Relaxed structures from a DFT study of interstitial Mg at the threading mixed (a+c) dislocation in GaN (P63mc)

They can include metastable forms and reference structures, such as a clean host or a free molecule. Learned potentials proposed many of the starting structures, and made any amorphous part.

The defect in the dipole's cell (Ga336MgN336, charge +1, net moment 1 μB), relaxed in r2SCAN:
673
Lattice="19.2073 -19.3712 2.4399 18.9034 19.3712 -3.2153 0 0 10.3674" pbc="T T T"
N 21.735 9.208 -1.766
N 17.022 11.961 -1.806
N 23.371 11.986 -1.78
N 20.219 11.967 -1.727
N 15.676 14.788 -1.726
N 18.835 14.744 -1.611
N 21.983 14.752 -1.611
Ga 28.044 7.454 -1.523
Ga 13.716 10.118 -1.486
Ga 15.312 7.268 -1.352
Ga 26.464 10.163 -1.375
N 20.681 17.532 -1.399
N 17.524 17.557 -1.391
Ga 26.619 4.717 -1.152
Ga 24.921 7.422 -1.21
Ga 16.934 10.086 -1.229
Ga 23.322 10.152 -1.172
Ga 15.429 12.902 -1.224
Ga 24.967 12.914 -1.176
Ga 18.563 7.334 -1.125
Ga 21.766 7.384 -1.083
Ga 20.146 10.118 -1.124
Ga 18.64 12.878 -1.078
Ga 21.819 12.899 -1.064
Ga 23.496 4.659 -0.956
Ga 20.329 4.608 -0.919
Ga 17.303 15.682 -0.928
Ga 20.443 15.667 -0.899
Ga 28.611 2.071 -0.819
Ga 22.27 1.872 -0.66
Ga 25.408 1.96 -0.733
Ga 19.144 18.449 -0.674
Ga 35.357 0.96 -0.608
Ga 32.181 1.228 -0.626
Ga 19.119 1.823 -0.639
N 32.612 4.808 -0.4
N 7.092 4.647 -0.268
Ga 12.849 0.541 -0.127
Ga 34.179 3.762 -0.118
N 10.366 4.583 -0.095
Ga 9.892 0.846 0.04
N 8.872 7.406 -0.046
Ga 3.592 0.921 0.07
Ga 6.751 0.916 0.053
N 10.54 10.225 0.135
N 29.534 4.83 0.236
Ga 16.769 -3.802 0.299
Ga 5.458 3.699 0.275
Ga 8.666 3.669 0.345
N 12.13 7.327 0.252
N 31.662 -4.472 0.426
N 13.735 4.404 0.426
N 27.978 7.482 0.418
Ga 7.218 6.475 0.465
N 13.76 10.143 0.485
Ga 11.936 3.576 0.573
Ga 31.198 4.203 0.635
N 15.345 7.266 0.62
N 26.415 10.187 0.569
N 12.203 -4.776 0.718
Ga 10.434 6.417 0.662
N 24.898 7.416 0.736
N 16.949 10.097 0.735
N 15.441 12.935 0.744
Ga 15.395 -6.592 0.819
N 26.592 4.691 0.791
N 18.578 7.318 0.837
N 20.14 10.124 0.832
N 23.296 10.163 0.778
N 24.917 12.948 0.772
N 10.652 -7.441 0.877
Ga 31.37 -6.386 0.891
N 17.125 4.498 0.929
Ga 29.602 6.635 0.867
N 21.766 7.371 0.87
Ga 12.092 9.201 0.912
N 18.623 12.903 0.881
N 21.785 12.924 0.889
N 20.355 4.577 1.039
N 23.511 4.629 0.995
Ga 13.682 6.284 1.046
N 17.268 15.717 1.029
N 33.58 -1.677 1.06
N 28.716 2.005 1.147
Ga 28.026 9.283 1.053
N 20.399 15.704 1.055
N 7.57 -7.39 1.236
Ga 13.843 -4.062 1.177
N 30.53 -1.367 1.248
N 25.472 1.904 1.227
Ga 15.312 9.141 1.237
Ga 13.774 11.985 1.18
Ga 12.283 -6.586 1.326
N 9.241 -4.668 1.267
N 32.173 1.252 1.338
N 15.997 1.643 1.343
N 19.149 1.78 1.319
N 22.309 1.839 1.296
Ga 26.506 6.536 1.299
Ga 24.895 9.247 1.34
N 19.094 18.491 1.278
Ga 33.446 -3.559 1.41
N 35.37 1.012 1.352
Ga 28.188 3.843 1.37
Ga 16.966 6.384 1.42
Ga 18.544 9.177 1.433
Ga 17.003 11.942 1.412
Ga 10.702 -9.24 1.49
N 6.194 -4.611 1.506
N 27.266 -0.754 1.502
Ga 23.375 6.481 1.512
Ga 21.741 9.216 1.467
Ga 20.207 11.959 1.502
Ga 23.373 11.985 1.455
Ga 15.666 14.745 1.54
N 11.207 -1.985 1.561
N 21.036 -0.96 1.628
N 24.175 -0.908 1.568
Ga 15.584 3.515 1.578
Ga 20.2 6.441 1.552
Ga 18.815 14.726 1.623
Ga 21.966 14.739 1.624
N 28.899 -3.483 1.676
Ga 30.727 -3.323 1.668
N 8.078 -1.848 1.691
N 14.751 -1.364 1.693
N 17.874 -1.055 1.704
Ga 18.8 3.648 1.736
Ga 25.119 3.752 1.659
Ga 9.18 -6.504 1.779
Ga 10.842 -3.822 1.848
N 4.93 -1.831 1.777
Ga 35.217 -0.866 1.792
N 12.829 0.574 1.802
Ga 21.986 3.699 1.751
N 34.128 3.814 1.817
Ga 17.499 17.531 1.838
Ga 20.655 17.512 1.831
N 22.944 -3.706 1.896
N 26.075 -3.664 1.903
Ga 32.125 -0.621 1.901
Ga 27.134 1.104 1.947
N 19.827 -3.75 1.99
N 3.616 0.945 2.025
N 6.774 0.945 2.007
N 9.906 0.889 1.99
Ga 23.942 0.963 2.001
N 23.079 -14.729 2.133
N 24.789 -6.47 2.13
Ga 7.794 -3.706 2.142
Ga 17.651 0.831 2.09
Ga 20.781 0.912 2.052
Ga 30.486 1.909 2.125
Ga 33.848 1.957 2.135
N 19.907 -14.732 2.198
N 23.262 -9.238 2.248
N 21.601 -6.497 2.16
N 16.748 -3.885 2.234
Ga 28.809 -1.637 2.21
Ga 14.649 0.579 2.243
N 5.482 3.725 2.233
N 21.631 -11.991 2.268
N 24.83 -11.976 2.256
N 20.087 -9.26 2.345
N 26.482 -9.215 2.318
N 28.037 -6.423 2.293
Ga 4.678 -3.69 2.274
Ga 22.659 -1.836 2.337
Ga 25.79 -1.777 2.282
N 8.697 3.707 2.307
N 16.787 -14.676 2.387
N 18.476 -11.984 2.426
N 18.462 -6.546 2.351
Ga 19.518 -1.885 2.413
Ga 12.878 -1.398 2.401
Ga 9.72 -0.998 2.39
N 7.242 6.496 2.425
Ga 19.633 -18.455 2.549
Ga 16.372 -2.039 2.519
Ga 3.391 -0.92 2.513
Ga 6.549 -0.925 2.465
N 11.969 3.606 2.532
N 31.05 3.785 2.454
N 16.939 -9.263 2.604
Ga 24.556 -4.593 2.608
N 10.471 6.44 2.629
Ga 21.489 -15.687 2.736
N 15.352 -11.934 2.738
Ga 21.432 -4.631 2.655
Ga 27.738 -4.536 2.686
Ga 11.57 1.706 2.722
Ga 8.399 1.825 2.737
Ga 5.233 1.856 2.727
Ga 18.349 -15.687 2.846
Ga 23.216 -7.382 2.816
N 15.337 -6.566 2.757
Ga 18.359 -4.692 2.835
Ga 2.068 1.846 2.752
N 29.55 6.543 2.804
Ga 20.066 -12.928 2.941
Ga 23.226 -12.912 2.857
Ga 21.691 -10.163 2.928
Ga 24.867 -10.133 2.908
Ga 20.073 -7.422 2.929
Ga 26.417 -7.343 2.869
N 31.437 -6.35 2.855
Ga 32.694 4.662 2.864
N 12.128 9.205 2.886
N 13.793 -9.244 2.999
N 13.723 -3.778 2.994
Ga 7.111 4.621 2.954
N 13.74 6.3 3.024
N 27.98 9.243 2.992
Ga 18.55 -10.175 3.107
Ga 28.088 -10.104 3.052
Ga 10.368 4.538 3.118
Ga 16.945 -12.899 3.172
N 12.214 -11.896 3.188
Ga 16.964 -7.447 3.219
Ga 29.692 -7.261 3.189
N 26.457 6.484 3.242
Ga 8.857 7.39 3.17
N 15.332 9.16 3.207
N 13.76 12.05 3.151
N 12.22 -6.529 3.265
Ga 15.308 -4.727 3.315
N 28.103 3.735 3.317
N 24.869 9.227 3.286
Ga 10.498 10.206 3.349
Ga 15.422 -10.142 3.435
N 10.645 -9.208 3.431
N 33.399 -3.552 3.359
N 16.989 6.374 3.384
N 18.552 9.182 3.392
N 21.733 9.208 3.418
N 17.005 11.974 3.378
N 23.367 11.988 3.404
N 15.534 3.522 3.521
Ga 29.669 4.773 3.509
N 20.191 6.421 3.508
N 23.346 6.448 3.461
Ga 12.086 7.299 3.461
N 20.211 11.972 3.458
N 15.568 14.813 3.492
Ga 13.855 -12.776 3.582
N 25.064 3.692 3.603
N 18.797 14.753 3.581
N 21.97 14.755 3.576
Ga 13.843 -7.448 3.659
N 9.118 -6.463 3.721
Ga 31.756 -4.544 3.654
N 35.169 -0.822 3.744
N 18.763 3.619 3.694
N 21.941 3.657 3.704
Ga 13.761 4.415 3.657
Ga 28.041 7.455 3.665
Ga 13.704 10.137 3.693
N 10.744 -3.737 3.782
N 32.114 -0.617 3.826
Ga 15.309 7.275 3.831
Ga 26.463 10.163 3.81
N 20.668 17.532 3.786
N 17.493 17.561 3.793
Ga 12.274 -10.103 3.857
N 27.067 1.004 3.896
N 30.31 1.35 3.939
Ga 12.355 -4.729 3.966
N 17.605 0.788 4.039
N 20.731 0.862 4.005
N 23.884 0.905 3.957
Ga 26.616 4.713 4.037
Ga 24.921 7.421 3.975
Ga 16.928 10.095 3.954
Ga 23.321 10.152 4.013
Ga 15.401 12.916 3.961
Ga 24.964 12.914 4.009
Ga 10.72 -7.416 4.122
N 7.723 -3.655 4.087
N 33.845 2.055 4.084
Ga 17.082 4.547 4.143
Ga 18.562 7.336 4.059
Ga 21.767 7.382 4.101
Ga 20.143 10.12 4.059
Ga 18.626 12.883 4.106
Ga 21.814 12.9 4.12
N 4.621 -3.648 4.224
N 25.779 -1.835 4.236
N 28.926 -1.743 4.163
N 14.611 0.549 4.175
Ga 23.501 4.65 4.229
N 22.622 -1.891 4.291
Ga 33.543 -1.737 4.283
N 12.823 -1.323 4.336
N 9.659 -0.944 4.349
Ga 20.331 4.607 4.264
Ga 17.236 15.689 4.251
Ga 20.421 15.668 4.286
N 19.472 -1.943 4.366
N 6.488 -0.877 4.42
Ga 28.583 2.069 4.378
N 19.651 -18.425 4.505
Ga 7.595 -7.386 4.479
Ga 9.272 -4.692 4.513
N 16.372 -2.12 4.468
N 3.335 -0.878 4.466
Ga 19.124 1.822 4.545
Ga 22.277 1.867 4.523
Ga 25.427 1.926 4.452
Ga 19.126 18.447 4.508
N 21.398 -4.675 4.605
N 24.578 -4.631 4.563
Ga 30.305 -0.552 4.595
Ga 35.369 0.966 4.583
Ga 32.232 1.2 4.608
Ga 15.977 1.715 4.567
N 21.502 -15.664 4.689
Ga 6.188 -4.623 4.744
N 27.877 -4.554 4.662
Ga 27.294 -0.788 4.743
N 11.506 1.793 4.679
N 2.018 1.885 4.705
N 5.188 1.896 4.681
N 8.359 1.874 4.693
N 18.345 -15.656 4.796
N 23.235 -12.894 4.811
N 23.199 -7.398 4.772
N 26.432 -7.349 4.835
N 18.285 -4.754 4.778
Ga 11.155 -2.072 4.796
Ga 24.17 -0.882 4.805
N 32.56 4.75 4.792
N 20.054 -12.914 4.89
N 21.675 -10.162 4.879
N 24.877 -10.126 4.866
N 20.027 -7.445 4.876
Ga 8.048 -1.88 4.919
Ga 14.725 -1.284 4.932
Ga 17.859 -0.996 4.927
Ga 21.021 -0.926 4.857
N 7.093 4.648 4.916
N 28.121 -10.098 5.02
Ga 4.903 -1.852 5.008
N 16.902 -12.891 5.114
N 18.509 -10.182 5.051
Ga 22.956 -3.679 5.125
Ga 26.138 -3.621 5.104
Ga 12.85 0.541 5.056
Ga 34.17 3.758 5.072
N 10.366 4.584 5.089
N 8.873 7.408 5.138
N 16.89 -7.487 5.161
N 29.749 -7.268 5.162
Ga 19.826 -3.714 5.224
Ga 9.893 0.846 5.223
Ga 6.752 0.917 5.237
Ga 18.114 -17.515 5.264
N 15.189 -4.823 5.25
Ga 3.594 0.922 5.254
N 10.543 10.23 5.325
Ga 19.959 -14.764 5.433
Ga 23.115 -14.752 5.362
N 15.354 -10.181 5.376
Ga 21.603 -6.47 5.393
Ga 24.778 -6.435 5.362
Ga 29.415 -3.559 5.38
N 29.556 4.796 5.438
N 12.13 7.328 5.436
N 13.759 -12.875 5.522
Ga 21.66 -11.998 5.501
Ga 24.84 -11.978 5.482
Ga 23.267 -9.222 5.478
Ga 26.467 -9.193 5.54
Ga 28.012 -6.397 5.499
N 31.426 -4.398 5.514
Ga 16.775 -3.803 5.483
Ga 5.458 3.7 5.459
Ga 8.666 3.67 5.529
Ga 16.854 -14.735 5.625
Ga 20.111 -9.251 5.582
N 13.765 -7.49 5.598
Ga 18.483 -6.52 5.592
N 13.736 4.405 5.61
Ga 7.218 6.476 5.648
N 27.986 7.47 5.602
Ga 18.522 -12.004 5.665
N 13.754 10.149 5.665
N 12.209 -10.146 5.796
Ga 16.982 -9.28 5.848
Ga 11.936 3.576 5.757
Ga 10.434 6.418 5.846
N 15.343 7.269 5.802
N 26.418 10.183 5.753
N 12.204 -4.777 5.902
Ga 31.183 4.066 5.898
N 24.899 7.416 5.92
N 16.946 10.103 5.918
N 15.432 12.939 5.927
Ga 15.402 -11.989 5.985
Ga 15.395 -6.594 6.003
Ga 31.319 -6.306 6.035
N 26.594 4.691 5.978
N 18.577 7.32 6.02
N 20.138 10.126 6.015
N 23.296 10.163 5.962
N 24.917 12.946 5.956
N 10.652 -7.442 6.061
N 17.124 4.499 6.112
Ga 29.61 6.61 6.054
N 21.766 7.373 6.053
Ga 12.09 9.202 6.098
N 18.618 12.906 6.064
N 21.783 12.925 6.072
Ga 13.849 -9.276 6.244
N 33.512 -1.694 6.236
N 20.354 4.578 6.223
N 23.509 4.63 6.177
Ga 13.681 6.285 6.23
Ga 28.029 9.275 6.236
N 17.232 15.722 6.205
N 20.385 15.704 6.238
N 28.642 2.006 6.317
Ga 12.28 -11.935 6.432
N 7.568 -7.39 6.42
Ga 13.845 -4.063 6.359
N 25.451 1.903 6.404
Ga 15.311 9.144 6.418
Ga 13.775 11.983 6.354
Ga 12.283 -6.586 6.51
N 9.24 -4.669 6.452
Ga 33.175 -3.576 6.516
N 30.29 -0.539 6.519
N 35.368 1.012 6.542
N 32.245 1.304 6.529
N 15.996 1.644 6.527
N 19.147 1.781 6.502
N 22.303 1.839 6.479
Ga 26.507 6.534 6.483
Ga 24.896 9.246 6.524
N 19.087 18.489 6.46
Ga 28.187 3.835 6.572
Ga 16.965 6.386 6.603
Ga 18.542 9.18 6.615
Ga 21.739 9.218 6.65
Ga 16.999 11.948 6.597
Ga 23.372 11.986 6.638
Ga 10.702 -9.242 6.675
N 6.189 -4.61 6.691
N 11.207 -1.985 6.745
N 27.252 -0.779 6.667
Ga 20.199 6.442 6.735
Ga 23.375 6.482 6.695
Ga 20.204 11.962 6.685
Ga 15.609 14.766 6.673
N 21.036 -0.961 6.811
N 24.176 -0.91 6.756
Ga 15.583 3.515 6.761
Ga 25.116 3.752 6.837
Ga 18.793 14.73 6.798
Ga 21.958 14.74 6.805
N 8.076 -1.848 6.875
N 14.751 -1.364 6.877
N 17.875 -1.055 6.887
Ga 18.798 3.649 6.919
Ga 21.984 3.7 6.934
Ga 9.18 -6.505 6.963
Ga 10.842 -3.823 7.032
N 26.095 -3.657 7.045
N 4.925 -1.832 6.962
Ga 35.174 -0.872 6.971
N 12.828 0.573 6.985
N 34.145 3.841 7.005
Ga 17.491 17.531 7.017
Ga 20.651 17.512 7.013
N 22.957 -3.708 7.075
Ga 32.101 -0.631 7.05
Ga 27.095 1.081 7.118
N 18.066 -17.467 7.217
N 19.832 -3.751 7.173
N 3.615 0.943 7.208
N 6.774 0.944 7.19
N 9.906 0.888 7.174
Ga 20.777 0.912 7.235
Ga 23.931 0.961 7.186
Ga 30.346 1.423 7.181
N 23.078 -14.728 7.316
N 21.604 -6.497 7.344
N 24.799 -6.467 7.321
Ga 7.791 -3.707 7.326
N 29.217 -3.454 7.268
Ga 17.65 0.831 7.273
Ga 33.855 1.989 7.334
N 19.905 -14.731 7.382
N 24.831 -11.974 7.439
N 23.263 -9.236 7.431
N 16.75 -3.886 7.418
Ga 28.901 -1.557 7.362
Ga 14.649 0.579 7.427
N 5.483 3.723 7.417
N 21.63 -11.99 7.451
N 20.085 -9.261 7.528
N 26.484 -9.208 7.5
N 18.461 -6.549 7.535
N 28.053 -6.439 7.452
Ga 4.671 -3.691 7.458
Ga 22.659 -1.838 7.518
Ga 25.803 -1.778 7.472
N 8.698 3.706 7.491
N 16.778 -14.681 7.568
N 18.471 -11.986 7.609
Ga 19.518 -1.886 7.596
Ga 12.877 -1.398 7.584
Ga 9.719 -0.999 7.574
Ga 6.546 -0.926 7.649
N 7.243 6.495 7.609
Ga 19.638 -18.454 7.734
Ga 16.372 -2.04 7.702
Ga 3.383 -0.922 7.697
N 11.97 3.605 7.715
N 31.073 3.76 7.714
N 16.933 -9.271 7.789
Ga 21.438 -4.631 7.837
Ga 24.572 -4.587 7.79
Ga 27.718 -4.535 7.809
N 10.472 6.438 7.812
Ga 21.488 -15.686 7.919
N 15.333 -11.955 7.924
N 15.336 -6.568 7.94
Ga 11.569 1.705 7.905
Ga 2.066 1.844 7.936
Ga 8.398 1.824 7.921
Ga 5.232 1.854 7.91
Ga 18.347 -15.684 8.031
Ga 23.226 -12.911 8.04
Ga 23.22 -7.38 8.002
N 31.416 -6.306 8.033
Ga 18.361 -4.693 8.018
Ga 32.685 4.685 8.035
N 29.551 6.548 7.988
Ga 20.065 -12.927 8.125
Ga 21.691 -10.162 8.112
Ga 24.869 -10.131 8.092
Ga 20.074 -7.422 8.113
Ga 26.427 -7.335 8.069
Ga 7.112 4.62 8.138
N 12.127 9.208 8.071
Ga 28.088 -10.101 8.235
N 13.79 -9.249 8.183
N 13.724 -3.779 8.176
N 13.739 6.3 8.208
N 27.98 9.244 8.175
Ga 18.548 -10.176 8.29
Ga 10.368 4.537 8.301
N 13.794 12.018 8.323
Ga 16.939 -12.902 8.356
N 12.208 -11.904 8.37
Ga 16.962 -7.452 8.402
Ga 29.681 -7.251 8.375
N 12.22 -6.53 8.449
N 26.457 6.488 8.426
Ga 8.858 7.389 8.354
N 15.341 9.149 8.389
Ga 15.309 -4.729 8.498
N 33.26 -3.558 8.492
N 28.105 3.74 8.51
N 24.87 9.228 8.469
Ga 10.491 10.214 8.528
Ga 15.414 -10.155 8.618
N 10.646 -9.212 8.615
N 16.991 6.37 8.567
N 23.344 6.454 8.644
Ga 12.084 7.3 8.645
N 18.557 9.177 8.575
N 15.533 3.522 8.704
Ga 29.689 4.756 8.659
N 20.191 6.42 8.691
Ga 13.831 -12.817 8.763
Ga 13.842 -7.452 8.843
N 25.055 3.711 8.782
Ga 13.759 4.414 8.841
N 9.118 -6.464 8.905
Ga 31.73 -4.6 8.885
N 35.156 -0.833 8.922
N 18.761 3.619 8.877
N 21.938 3.66 8.887
Ga 12.273 -10.112 9.042
N 10.743 -3.738 8.966
N 32.12 -0.626 8.982
Ga 12.356 -4.73 9.149
N 23.874 0.916 9.142
N 27.032 1.073 9.076
N 30.308 1.306 9.139
N 17.602 0.789 9.222
N 20.725 0.865 9.188
Ga 10.72 -7.42 9.306
N 7.722 -3.656 9.27
N 28.803 -1.463 9.251
N 33.834 2.059 9.29
Ga 17.081 4.546 9.326
N 4.617 -3.649 9.407
N 25.749 -1.825 9.431
N 14.609 0.55 9.359
N 19.463 -1.942 9.549
N 22.6 -1.888 9.471
Ga 33.526 -1.739 9.467
N 12.821 -1.323 9.519
N 9.659 -0.945 9.532
N 3.332 -0.88 9.649
N 6.487 -0.878 9.603
N 19.65 -18.427 9.689
Ga 7.596 -7.388 9.662
Ga 9.272 -4.693 9.696
N 27.582 -4.662 9.724
N 24.5 -4.633 9.743
N 16.367 -2.12 9.651
N 21.37 -4.679 9.786
Ga 30.347 -0.629 9.788
Ga 15.974 1.716 9.751
N 21.503 -15.666 9.872
Ga 6.186 -4.624 9.927
Ga 27.223 -0.691 9.912
N 11.505 1.793 9.862
N 2.015 1.884 9.889
N 5.186 1.895 9.864
N 8.358 1.874 9.877
N 18.348 -15.656 9.98
N 23.234 -12.898 9.994
N 24.872 -10.136 10.049
N 23.189 -7.405 9.955
N 26.418 -7.377 10.029
N 18.274 -4.754 9.961
Mg 28.989 -3.314 9.966
Ga 11.155 -2.073 9.979
Ga 21.008 -0.922 10.04
Ga 24.146 -0.876 9.981
N 20.055 -12.914 10.073
N 21.674 -10.165 10.062
N 20.023 -7.446 10.06
Ga 8.047 -1.881 10.102
Ga 14.723 -1.284 10.116
Ga 17.853 -0.994 10.111
N 18.511 -10.179 10.234
N 28.121 -10.1 10.202
Ga 4.901 -1.852 10.191
N 16.91 -12.881 10.297
N 16.89 -7.484 10.344
Ga 22.916 -3.675 10.309
Ga 26.055 -3.649 10.306
Ga 18.112 -17.517 10.447
N 29.741 -7.24 10.355
N 15.185 -4.823 10.434
Ga 19.811 -3.713 10.408
Ga 23.115 -14.755 10.546
Ga 24.768 -6.439 10.535
Ga 19.961 -14.765 10.616
N 15.358 -10.171 10.558
Ga 21.598 -6.47 10.575
N 13.769 -12.849 10.7
Ga 21.66 -12 10.684
Ga 24.838 -11.983 10.666
Ga 23.265 -9.226 10.66
Ga 26.462 -9.203 10.723
Ga 27.973 -6.344 10.679
Ga 16.864 -14.723 10.811
Ga 18.527 -11.999 10.848
Ga 20.112 -9.25 10.765
N 13.765 -7.488 10.782
Ga 18.481 -6.518 10.775
N 12.21 -10.142 10.981
Ga 16.984 -9.275 11.03
Ga 15.408 -11.978 11.162
Ga 13.85 -9.274 11.426
Ga 12.281 -11.933 11.612
N 18.059 -17.47 12.401
